Relaxed crystal structures

Sc3Co2Al4 (P-6), relaxed in r2SCAN:
{"group": "P-6", "cell": {"a": 7.27, "c": 3.232}, "sites": [["Sc", "3j", 0.0335, 0.4137, 0], ["Co", "1a", 0, 0, 0], ["Co", "1d", "1/3", "2/3", 0.5], ["Al", "1f", "2/3", "1/3", 0.5], ["Al", "3k", 0.2568, 0.252, 0.5]]}

Sc2Fe3Co (R-3m), relaxed in PBE:
{"group": "R-3m", "cell": {"a": 4.937, "c": 12.088}, "sites": [["Sc", "6c", 0, 0, 0.3749], ["Co", "3a", 0, 0, 0], ["Fe", "9d", 0.5, 0, 0.5]]}

ScCo2Ge (Fm-3m), relaxed in r2SCAN:
{"group": "Fm-3m", "cell": {"a": 5.949}, "sites": [["Sc", "4a", 0, 0, 0], ["Ge", "4b", 0.5, 0.5, 0.5], ["Co", "8c", 0.25, 0.25, 0.25]]}

ScCoNiAl (F-43m), relaxed in r2SCAN:
{"group": "F-43m", "cell": {"a": 6.01}, "sites": [["Sc", "4a", 0, 0, 0], ["Al", "4b", 0.5, 0.5, 0.5], ["Co", "4c", 0.25, 0.25, 0.25], ["Ni", "4d", 0.75, 0.75, 0.75]]}

ScCoCuAl (F-43m), relaxed in r2SCAN:
{"group": "F-43m", "cell": {"a": 6.124}, "sites": [["Sc", "4a", 0, 0, 0], ["Al", "4b", 0.5, 0.5, 0.5], ["Co", "4c", 0.25, 0.25, 0.25], ["Cu", "4d", 0.75, 0.75, 0.75]]}

ScCo2Zn (Fm-3m), relaxed in r2SCAN:
{"group": "Fm-3m", "cell": {"a": 5.99}, "sites": [["Sc", "4a", 0, 0, 0], ["Zn", "4b", 0.5, 0.5, 0.5], ["Co", "8c", 0.25, 0.25, 0.25]]}

Sc2MnCo4Al (P4/mmm), relaxed in r2SCAN:
{"group": "P4/mmm", "cell": {"a": 4.275, "c": 5.903}, "sites": [["Mn", "1a", 0, 0, 0], ["Al", "1d", 0.5, 0.5, 0.5], ["Sc", "1c", 0.5, 0.5, 0], ["Sc", "1b", 0, 0, 0.5], ["Co", "4i", 0, 0.5, 0.2515]]}

Sc2MnCo4Al (R-3m), relaxed in r2SCAN:
{"group": "R-3m", "cell": {"a": 4.24, "c": 20.682}, "sites": [["Mn", "3a", 0, 0, 0], ["Al", "3b", 0, 0, 0.5], ["Sc", "6c", 0, 0, 0.2514], ["Co", "6c", 0, 0, 0.125], ["Co", "6c", 0, 0, 0.3762]]}

Sc2MnFe2Co (C2/m), relaxed in r2SCAN:
{"group": "C2/m", "cell": {"a": 8.947, "b": 4.998, "c": 4.982, "beta": 126.6}, "sites": [["Sc", "4i", 0.6238, 0, 0.3779], ["Mn", "2a", 0, 0, 0], ["Co", "2c", 0, 0, 0.5], ["Fe", "4e", 0.25, 0.25, 0]]}

ScMnCo2 (Fm-3m), relaxed in PBE:
{"group": "Fm-3m", "cell": {"a": 5.969}, "sites": [["Sc", "4a", 0, 0, 0], ["Mn", "4b", 0.5, 0.5, 0.5], ["Co", "8c", 0.25, 0.25, 0.25]]}

ScMnCoRh (F-43m), relaxed in r2SCAN:
{"group": "F-43m", "cell": {"a": 6.133}, "sites": [["Sc", "4a", 0, 0, 0], ["Mn", "4b", 0.5, 0.5, 0.5], ["Co", "4c", 0.25, 0.25, 0.25], ["Rh", "4d", 0.75, 0.75, 0.75]]}

Sc3MnCo4 (Im-3m), relaxed in r2SCAN:
{"group": "Im-3m", "cell": {"a": 6.113}, "sites": [["Mn", "2a", 0, 0, 0], ["Sc", "6b", 0, 0.5, 0.5], ["Co", "8c", 0.25, 0.25, 0.25]]}

ScMnCoRu (F-43m), relaxed in r2SCAN:
{"group": "F-43m", "cell": {"a": 6.145}, "sites": [["Sc", "4a", 0, 0, 0], ["Mn", "4b", 0.5, 0.5, 0.5], ["Co", "4c", 0.25, 0.25, 0.25], ["Ru", "4d", 0.75, 0.75, 0.75]]}

ScMnCo2 (P3m1), relaxed in r2SCAN:
{"group": "P3m1", "cell": {"a": 4.877, "c": 8.128}, "sites": [["Mn", "1b", "1/3", "2/3", 0.063], ["Sc", "1b", "1/3", "2/3", 0.4247], ["Sc", "1c", "2/3", "1/3", 0.5715], ["Sc", "1c", "2/3", "1/3", 0.9513], ["Mn", "1a", 0, 0, 0.0041], ["Mn", "1a", 0, 0, 0.5088], ["Co", "3d", 0.8306, 0.1694, 0.253], ["Co", "3d", 0.1717, 0.8283, 0.7579]]}

ScMnCo2 (P4/mmm), relaxed in r2SCAN:
{"group": "P4/mmm", "cell": {"a": 3.002, "c": 5.928}, "sites": [["Sc", "1a", 0, 0, 0], ["Mn", "1b", 0, 0, 0.5], ["Co", "2h", 0.5, 0.5, 0.2755]]}

ScMnCoNi (F-43m), relaxed in r2SCAN:
{"group": "F-43m", "cell": {"a": 6.047}, "sites": [["Sc", "4a", 0, 0, 0], ["Mn", "4b", 0.5, 0.5, 0.5], ["Co", "4c", 0.25, 0.25, 0.25], ["Ni", "4d", 0.75, 0.75, 0.75]]}

Sc2Mn2Co3Ni (P-4m2), relaxed in r2SCAN:
{"group": "P-4m2", "cell": {"a": 4.246, "c": 6.006}, "sites": [["Sc", "2g", 0, 0.5, 0.2524], ["Mn", "2g", 0, 0.5, 0.7451], ["Ni", "1a", 0, 0, 0], ["Co", "1b", 0.5, 0.5, 0], ["Co", "1c", 0.5, 0.5, 0.5], ["Co", "1d", 0, 0, 0.5]]}
